Relaxed structures: C2/c Lu2SiO5(11-1) on Pnma Ca2Sn(100)

2 cells of Lu2SiO5(11-1) on 3 of Ca2Sn(100), with [112] along [001]; the film is strained by +2.5% and −3.1% in the plane and +0.7% along its normal. The learned potential PET-MAD placed the film on the substrate, for up to three pairs of terminations. DFT then relaxed up to 6 Å on each side of the interface, with the rest of the substrate held and the rest of the film rigid, and the same atoms of each slab alone.

The interface (72 Ca, 64 Lu, 160 O, 32 Si and 36 Sn atoms), relaxed in r2SCAN+rVV10:
364
Lattice="0 9.5314 0 -15.1215 0 0 0 0 60.48" pbc="T T F"
Ca -13.862 7.791 7.554
Ca -8.821 7.791 7.554
Ca -3.781 7.791 7.554
Ca -13.863 3.996 8.038
Ca -8.823 3.996 8.038
Ca -3.782 3.996 8.038
Sn -11.34 5.948 8.687
Sn -6.299 5.948 8.687
Sn -1.259 5.948 8.687
Sn -13.862 1.107 9.102
Sn -8.821 1.107 9.102
Sn -3.781 1.107 9.102
Ca -11.34 9.007 9.793
Ca -6.3 9.007 9.793
Ca -1.259 9.007 9.793
Ca -11.336 3.029 10.68
Ca -6.295 3.029 10.68
Ca -1.255 3.029 10.68
Ca -13.857 6.538 11.142
Ca -8.816 6.538 11.142
Ca -3.776 6.538 11.142
Ca -13.862 0.686 12.24
Ca -8.821 0.686 12.24
Ca -3.781 0.686 12.24
Sn -11.341 8.49 12.944
Sn -6.301 8.49 12.944
Sn -1.26 8.49 12.944
Sn -13.861 3.724 12.951
Sn -8.821 3.724 12.951
Sn -3.78 3.724 12.951
Ca -11.341 5.442 13.682
Ca -6.301 5.442 13.682
Ca -1.26 5.442 13.682
Ca -11.341 1.751 14.746
Ca -6.301 1.751 14.746
Ca -1.26 1.751 14.746
Ca -13.861 7.78 15.103
Ca -8.821 7.78 15.103
Ca -3.78 7.78 15.103
Ca -13.861 4.089 16.166
Ca -8.821 4.089 16.166
Ca -3.78 4.089 16.166
Sn -13.861 1.042 16.905
Sn -8.821 1.042 16.905
Sn -3.78 1.042 16.905
Sn -11.341 5.807 16.898
Sn -6.301 5.807 16.898
Sn -1.26 5.807 16.898
Ca -11.341 8.855 17.636
Ca -6.301 8.855 17.636
Ca -1.26 8.855 17.636
Ca -11.341 3.015 18.699
Ca -6.301 3.015 18.699
Ca -1.26 3.015 18.699
Ca -13.861 6.517 19.057
Ca -8.821 6.517 19.057
Ca -3.78 6.517 19.057
Ca -13.861 0.676 20.12
Ca -8.821 0.676 20.12
Ca -3.78 0.676 20.12
Sn -13.861 3.724 20.858
Sn -8.821 3.724 20.858
Sn -3.78 3.724 20.858
Sn -11.341 8.49 20.851
Sn -6.301 8.49 20.851
Sn -1.26 8.49 20.851
Ca -11.341 5.442 21.59
Ca -6.301 5.442 21.59
Ca -1.26 5.442 21.59
Ca -11.341 1.751 22.653
Ca -6.301 1.751 22.653
Ca -1.26 1.751 22.653
Ca -13.861 7.78 23.011
Ca -8.821 7.78 23.011
Ca -3.78 7.78 23.011
Ca -13.861 4.089 24.074
Ca -8.821 4.089 24.074
Ca -3.78 4.089 24.074
Sn -13.861 1.042 24.812
Sn -8.821 1.042 24.812
Sn -3.78 1.042 24.812
Sn -11.341 5.807 24.805
Sn -6.301 5.807 24.805
Sn -1.26 5.807 24.805
Ca -11.326 8.846 25.359
Ca -6.287 8.852 25.492
Ca -1.282 8.863 25.58
Ca -11.277 3.03 26.451
Ca -6.267 2.923 26.571
Ca -1.362 3.089 26.644
Ca -8.866 6.546 26.819
Ca -13.883 6.38 26.931
Ca -3.695 6.583 27.056
Ca -13.751 0.452 27.844
Ca -9.011 0.67 28.133
Ca -3.67 0.798 28.258
Sn -8.813 3.79 28.321
Sn -13.743 3.576 28.472
Sn -6.33 8.868 28.559
Sn -3.92 3.914 28.706
Sn -1.168 8.446 28.91
Ca -6.512 5.833 29.299
Sn -11.382 8.405 29.527
Ca -11.251 5.256 29.559
Ca -0.913 5.231 29.72
Ca -11.84 1.937 30.312
Ca -6.524 2.482 30.323
Ca -0.401 1.832 30.526
Lu -14.138 8.413 31.292
O -14.923 6.446 31.416
O -7.205 6.534 31.38
Lu -6.626 8.655 31.516
O -2.396 2.158 31.628
O -10.088 2.155 31.662
O -10.209 4.9 31.684
O -2.496 5.03 31.805
O -13.544 1.133 31.858
O -0.337 3.659 31.947
Lu -9.347 6.894 31.886
O -7.817 3.656 32.002
Lu -1.857 7.051 32.013
O -5.845 1.098 32.056
Si -9.429 3.552 32.203
Si -1.939 3.592 32.27
O -8.456 8.848 32.523
O -0.9 8.941 32.578
Lu -10.229 0.394 32.872
O -3.553 8.059 32.933
Lu -2.677 0.563 32.978
Lu -14.296 5.146 32.953
Lu -6.668 5.198 32.964
O -10.892 7.835 33.16
O -13.576 8.08 33.344
Si -13.334 1.714 33.377
O -13.089 3.331 33.436
Si -5.746 1.759 33.53
O -6.115 8.05 33.517
O -5.562 3.38 33.553
O -9.673 3.389 33.841
O -8.4 6.256 33.771
O -0.823 6.388 33.839
O -2.145 3.309 33.876
O -12.49 5.831 34.042
O -4.818 5.876 34.026
Si -12.227 7.439 33.98
Si -4.674 7.496 33.982
O -11.96 1.114 34.07
O -4.355 1.253 34.249
O -14.56 1.324 34.372
O -6.997 1.319 34.465
Lu -0.084 8.755 34.708
Lu -11.521 3.965 34.844
Lu -7.721 8.778 34.784
O -9.483 0.437 34.904
Lu -3.944 3.956 34.897
O -1.871 0.431 34.96
Si -8.659 5.852 35.327
Si -1.07 5.879 35.367
Lu -0.961 2.431 35.477
Lu -8.566 2.458 35.452
O -0.143 4.535 35.545
O -12.172 8.053 35.492
O -4.442 8.08 35.47
O -7.73 4.533 35.598
O -10.205 5.574 35.653
O -2.607 5.56 35.694
Lu -11.283 0.466 36.073
Lu -3.649 0.487 36.157
O -8.065 7.099 36.187
O -0.463 7.104 36.23
O -10.499 2.547 36.34
O -2.882 2.571 36.39
O -12.422 4.434 36.718
O -4.857 4.442 36.731
O -14.794 9.457 36.877
O -7.233 9.457 36.877
Lu -11.613 6.551 36.96
Lu -4.052 6.551 36.96
O -15.082 2.538 37.438
O -7.521 2.538 37.438
O -12.697 1.452 37.457
O -5.136 1.452 37.457
O -10.542 8.431 37.545
O -2.981 8.431 37.545
Lu -14.345 4.63 37.589
Lu -6.784 4.63 37.589
Si -14.248 1.181 37.747
Si -6.687 1.181 37.747
O -13.394 6.605 38.119
O -5.833 6.605 38.119
Lu -11.371 3.065 38.224
Lu -3.81 3.065 38.224
Lu -7.597 7.789 38.313
Lu -0.037 7.789 38.313
O -8.387 5.733 38.611
O -0.827 5.733 38.611
O -10.957 5.616 38.821
O -3.396 5.616 38.821
O -10.491 1.104 39.036
O -2.931 1.104 39.036
Si -10.56 9.011 39.063
Si -2.999 9.011 39.063
O -14.51 0.717 39.29
O -6.95 0.717 39.29
O -13.188 3.912 39.293
O -5.627 3.912 39.293
O -9.635 3.526 39.547
O -2.074 3.526 39.547
Si -9.572 5.15 39.524
Si -2.012 5.15 39.524
O -9.18 8.537 39.769
O -1.619 8.537 39.769
O -11.749 8.433 39.972
O -4.189 8.433 39.972
Lu -12.534 6.377 40.274
Lu -4.973 6.377 40.274
Lu -8.762 1.568 40.364
Lu -1.201 1.568 40.364
O -14.3 7.556 40.463
O -6.739 7.556 40.463
Si -13.445 3.452 40.838
Si -5.885 3.452 40.838
Lu -13.351 0.002 40.994
Lu -5.79 0.002 40.994
O -9.591 5.729 41.042
O -2.03 5.729 41.042
O -12.61 2.095 41.146
O -5.049 2.095 41.146
O -14.995 3.176 41.132
O -7.434 3.176 41.132
Lu -8.518 7.609 41.628
Lu -0.958 7.609 41.628
O -12.902 4.707 41.708
O -5.341 4.707 41.708
O -7.716 0.177 41.893
O -0.155 0.177 41.893
O -9.692 2.032 42.199
O -2.132 2.032 42.199
O -12.072 7.039 42.382
O -4.511 7.039 42.382
Lu -8.891 4.133 42.465
Lu -1.33 4.133 42.465
O -12.36 0.119 42.942
O -4.799 0.119 42.942
O -7.82 6.013 43.049
O -0.259 6.013 43.049
O -9.975 8.565 42.961
O -2.414 8.565 42.961
Lu -11.623 2.212 43.094
Lu -4.062 2.212 43.094
Si -11.526 8.293 43.252
Si -3.965 8.293 43.252
O -10.672 4.187 43.624
O -3.111 4.187 43.624
Lu -8.649 0.646 43.728
Lu -1.088 0.646 43.728
Lu -12.436 5.37 43.817
Lu -4.875 5.37 43.817
O -13.226 3.315 44.116
O -5.665 3.315 44.116
O -8.235 3.198 44.325
O -0.674 3.198 44.325
O -7.769 8.217 44.541
O -0.209 8.217 44.541
Si -7.838 6.593 44.567
Si -0.277 6.593 44.567
O -10.466 1.494 44.798
O -2.905 1.494 44.798
O -11.788 7.83 44.794
O -4.228 7.83 44.794
Si -14.411 2.732 45.029
Si -6.85 2.732 45.029
O -14.474 1.107 45.051
O -6.913 1.107 45.051
O -14.019 6.118 45.273
O -6.458 6.118 45.273
O -9.027 6.015 45.476
O -1.467 6.015 45.476
Lu -9.812 3.958 45.779
Lu -2.252 3.958 45.779
Lu -13.601 8.681 45.868
Lu -6.04 8.681 45.868
O -11.578 5.138 45.968
O -4.018 5.138 45.968
Si -10.723 1.033 46.342
Si -3.163 1.033 46.342
O -14.429 3.311 46.547
O -6.868 3.311 46.547
Lu -10.628 7.115 46.499
Lu -3.068 7.115 46.499
O -12.272 0.757 46.636
O -4.712 0.757 46.636
O -9.888 9.208 46.65
O -2.327 9.208 46.65
Lu -13.357 5.191 47.132
Lu -5.796 5.191 47.132
O -10.18 2.288 47.212
O -2.619 2.288 47.212
O -12.555 7.29 47.398
O -4.994 7.29 47.398
O -14.533 9.152 47.71
O -6.972 9.152 47.71
O -9.346 4.66 47.889
O -1.785 4.66 47.889
Lu -13.722 1.709 47.98
Lu -6.161 1.709 47.98
O -14.773 6.149 48.536
O -7.212 6.149 48.536
O -9.649 7.231 48.47
O -2.088 7.231 48.47
O -12.918 3.657 48.683
O -5.357 3.657 48.683
Lu -8.87 9.285 48.69
Lu -1.309 9.285 48.69
Si -8.778 5.903 48.764
Si -1.217 5.903 48.764
O -7.917 1.777 49.176
O -0.356 1.777 49.176
Lu -9.661 2.955 49.297
Lu -2.101 2.955 49.297
Lu -13.426 7.798 49.334
Lu -5.865 7.798 49.334
O -13.002 0.802 49.813
O -5.441 0.802 49.813
O -10.378 0.895 49.823
O -2.817 0.895 49.823
O -12.508 5.848 50.121
O -4.948 5.848 50.121
Si -12.711 4.243 50.182
Si -5.15 4.243 50.182
O -9.106 5.457 50.303
O -1.546 5.457 50.303
O -7.65 8.628 50.354
O -0.089 8.628 50.354
O -11.257 3.667 50.65
O -3.696 3.667 50.65
Si -11.664 0.412 50.709
Si -4.103 0.412 50.709
O -11.784 8.321 50.716
O -4.223 8.321 50.716
Lu -14.602 1.519 51.236
Lu -7.041 1.519 51.236
O -13.825 3.741 51.265
O -6.264 3.741 51.265
Lu -10.783 6.473 51.441
Lu -3.222 6.473 51.441
O -8.765 2.808 51.586
O -1.204 2.808 51.586
Lu -7.985 4.986 52.026
Lu -0.424 4.986 52.026
Si -7.886 8.216 51.985
Si -0.325 8.216 51.985
O -11.825 1.217 52.097
O -4.265 1.217 52.097
O -14.574 6.854 52.216
O -7.013 6.854 52.216
O -9.437 7.83 52.152
O -1.876 7.83 52.152
Lu -10.58 2.945 52.472
Lu -3.019 2.945 52.472
O -15.009 0.074 52.681
O -7.449 0.074 52.681
O -10.025 4.961 52.876
O -2.464 4.961 52.876

The strained slab of C2/c Lu2SiO5(11-1) alone (64 Lu, 160 O and 32 Si atoms), relaxed in r2SCAN+rVV10:
256
Lattice="0 9.5314 0 -15.1215 0 0 0 0 35.84" pbc="T T F"
O -14.881 6.843 7.186
O -7.323 6.842 7.185
O -10.045 2.246 7.43
O -2.48 2.247 7.425
Lu -6.87 8.841 7.546
Lu -14.423 8.839 7.55
O -8.291 4.376 7.81
O -0.728 4.377 7.811
O -13.143 1.008 7.925
O -5.604 1.018 7.916
O -10.724 4.96 8.031
O -3.161 4.959 8.037
Lu -9.401 6.683 7.993
Lu -1.838 6.683 7.995
Si -9.716 3.666 8.122
Si -2.152 3.665 8.122
O -8.715 8.929 8.358
O -1.148 8.929 8.361
Lu -14.203 5.337 8.604
Lu -6.645 5.337 8.603
Lu -10.414 0.677 8.778
Lu -2.842 0.681 8.781
O -11.156 7.964 8.763
O -3.592 7.969 8.764
Si -13.338 1.818 9.314
Si -5.781 1.818 9.311
O -13.302 3.451 9.271
O -5.741 3.452 9.275
O -13.74 8.174 9.377
O -6.179 8.18 9.373
O -9.753 3.23 9.732
O -2.192 3.221 9.73
O -8.308 6.415 9.743
O -0.745 6.415 9.744
Si -12.304 7.544 9.849
Si -4.743 7.547 9.846
O -12.598 5.953 9.996
O -5.038 5.957 9.99
O -14.638 1.324 10.172
O -7.076 1.325 10.178
O -11.979 1.484 10.193
O -4.419 1.474 10.183
Lu -11.588 4.006 10.661
Lu -4.027 4.01 10.658
Lu -7.805 8.807 10.703
Lu -0.243 8.805 10.705
O -9.532 0.472 10.782
O -1.969 0.471 10.786
Lu -8.576 2.484 11.331
Lu -1.016 2.482 11.333
Si -8.678 5.896 11.255
Si -1.116 5.896 11.255
O -12.051 8.16 11.326
O -4.492 8.159 11.325
O -10.252 5.648 11.434
O -2.692 5.648 11.432
O -7.821 4.555 11.535
O -0.261 4.553 11.535
Lu -11.256 0.556 12.028
Lu -3.699 0.555 12.025
O -8.128 7.143 12.138
O -0.566 7.141 12.139
O -10.459 2.617 12.284
O -2.901 2.616 12.281
O -12.442 4.474 12.574
O -4.881 4.475 12.572
Lu -11.635 6.59 12.839
Lu -4.074 6.59 12.839
O -14.816 9.496 12.756
O -7.256 9.496 12.756
O -12.719 1.49 13.336
O -5.159 1.49 13.336
O -15.104 2.576 13.317
O -7.543 2.576 13.317
O -10.565 8.47 13.424
O -3.004 8.47 13.424
Lu -14.368 4.669 13.468
Lu -6.807 4.669 13.468
Si -14.27 1.219 13.626
Si -6.71 1.219 13.626
O -13.416 6.644 13.999
O -5.855 6.644 13.999
Lu -11.393 3.103 14.103
Lu -3.833 3.103 14.103
Lu -7.62 7.827 14.192
Lu -0.059 7.827 14.192
O -8.41 5.772 14.49
O -0.849 5.772 14.49
O -10.98 5.655 14.7
O -3.419 5.655 14.7
O -10.514 1.143 14.915
O -2.953 1.143 14.915
Si -10.582 9.05 14.942
Si -3.022 9.05 14.942
O -14.533 0.756 15.169
O -6.972 0.756 15.169
O -13.21 3.951 15.172
O -5.649 3.951 15.172
O -9.658 3.564 15.426
O -2.097 3.564 15.426
Si -9.595 5.189 15.403
Si -2.034 5.189 15.403
O -9.202 8.575 15.648
O -1.642 8.575 15.648
O -11.772 8.472 15.851
O -4.211 8.472 15.851
Lu -8.785 1.607 16.243
Lu -1.224 1.607 16.243
Lu -12.557 6.415 16.153
Lu -4.996 6.415 16.153
O -14.323 7.595 16.342
O -6.762 7.595 16.342
Si -13.468 3.49 16.717
Si -5.907 3.49 16.717
Lu -13.373 0.041 16.873
Lu -5.812 0.041 16.873
O -9.613 5.768 16.922
O -2.052 5.768 16.922
O -12.632 2.134 17.025
O -5.072 2.134 17.025
O -15.017 3.215 17.011
O -7.456 3.215 17.011
Lu -8.541 7.648 17.507
Lu -0.98 7.648 17.507
O -12.924 4.745 17.587
O -5.363 4.745 17.587
O -7.738 0.216 17.773
O -0.178 0.216 17.773
O -9.715 2.071 18.078
O -2.154 2.071 18.078
Lu -8.913 4.171 18.344
Lu -1.353 4.171 18.344
O -12.095 7.077 18.261
O -4.534 7.077 18.261
O -12.382 0.158 18.822
O -4.821 0.158 18.822
O -9.997 8.603 18.841
O -2.437 8.603 18.841
O -7.842 6.051 18.928
O -0.282 6.051 18.928
Lu -11.646 2.25 18.973
Lu -4.085 2.25 18.973
Si -11.548 8.332 19.131
Si -3.988 8.332 19.131
O -10.694 4.225 19.503
O -3.133 4.225 19.503
Lu -8.671 0.685 19.607
Lu -1.111 0.685 19.607
Lu -12.459 5.409 19.696
Lu -4.898 5.409 19.696
O -13.249 3.353 19.995
O -5.688 3.353 19.995
O -8.257 3.236 20.204
O -0.697 3.236 20.204
Si -7.86 6.631 20.447
Si -0.3 6.631 20.447
O -7.792 8.256 20.42
O -0.231 8.256 20.42
O -10.488 1.532 20.677
O -2.927 1.532 20.677
O -11.811 7.869 20.674
O -4.25 7.869 20.674
O -14.496 1.145 20.93
O -6.936 1.145 20.93
Si -14.434 2.77 20.908
Si -6.873 2.77 20.908
O -14.041 6.157 21.152
O -6.48 6.157 21.152
O -9.05 6.053 21.355
O -1.489 6.053 21.355
Lu -9.835 3.997 21.658
Lu -2.274 3.997 21.658
Lu -13.623 8.719 21.748
Lu -6.063 8.719 21.748
O -11.601 5.176 21.847
O -4.04 5.176 21.847
Si -10.746 1.072 22.221
Si -3.185 1.072 22.221
O -14.452 3.349 22.426
O -6.891 3.349 22.426
Lu -10.651 7.154 22.378
Lu -3.09 7.154 22.378
O -12.295 0.796 22.515
O -4.734 0.796 22.515
O -9.91 9.247 22.529
O -2.35 9.247 22.529
Lu -13.38 5.229 23.011
Lu -5.819 5.229 23.011
O -10.202 2.326 23.091
O -2.641 2.326 23.091
O -12.577 7.329 23.277
O -5.016 7.329 23.277
O -14.555 9.191 23.589
O -6.995 9.191 23.589
O -9.369 4.698 23.768
O -1.808 4.698 23.768
Lu -13.744 1.747 23.859
Lu -6.184 1.747 23.859
O -9.671 7.27 24.349
O -2.111 7.27 24.349
O -14.795 6.187 24.415
O -7.234 6.187 24.415
O -12.94 3.696 24.562
O -5.38 3.696 24.562
Si -8.8 5.942 24.643
Si -1.24 5.942 24.643
Lu -8.892 9.324 24.569
Lu -1.332 9.324 24.569
O -7.939 1.816 25.055
O -0.378 1.816 25.055
Lu -9.684 2.994 25.176
Lu -2.123 2.994 25.176
Lu -13.448 7.837 25.213
Lu -5.887 7.837 25.213
O -13.024 0.841 25.692
O -5.463 0.841 25.692
O -10.4 0.934 25.702
O -2.84 0.934 25.702
O -12.531 5.886 26
O -4.97 5.886 26
Si -12.733 4.282 26.061
Si -5.173 4.282 26.061
O -9.129 5.496 26.182
O -1.568 5.496 26.182
O -7.672 8.667 26.234
O -0.112 8.667 26.234
O -11.279 3.705 26.529
O -3.718 3.705 26.529
Si -11.686 0.45 26.588
Si -4.126 0.45 26.588
O -11.806 8.359 26.595
O -4.246 8.359 26.595
Lu -14.624 1.558 27.115
Lu -7.063 1.558 27.115
O -13.847 3.779 27.145
O -6.286 3.779 27.145
Lu -10.805 6.512 27.32
Lu -3.244 6.512 27.32
O -8.787 2.846 27.466
O -1.227 2.846 27.466
Lu -8.007 5.024 27.905
Lu -0.446 5.024 27.905
Si -7.908 8.254 27.864
Si -0.348 8.254 27.864
O -11.848 1.255 27.977
O -4.287 1.255 27.977
O -9.459 7.869 28.032
O -1.898 7.869 28.032
O -14.596 6.893 28.095
O -7.036 6.893 28.095
Lu -10.602 2.983 28.351
Lu -3.042 2.983 28.351
O -15.032 0.113 28.56
O -7.471 0.113 28.56
O -10.048 5 28.755
O -2.487 5 28.755
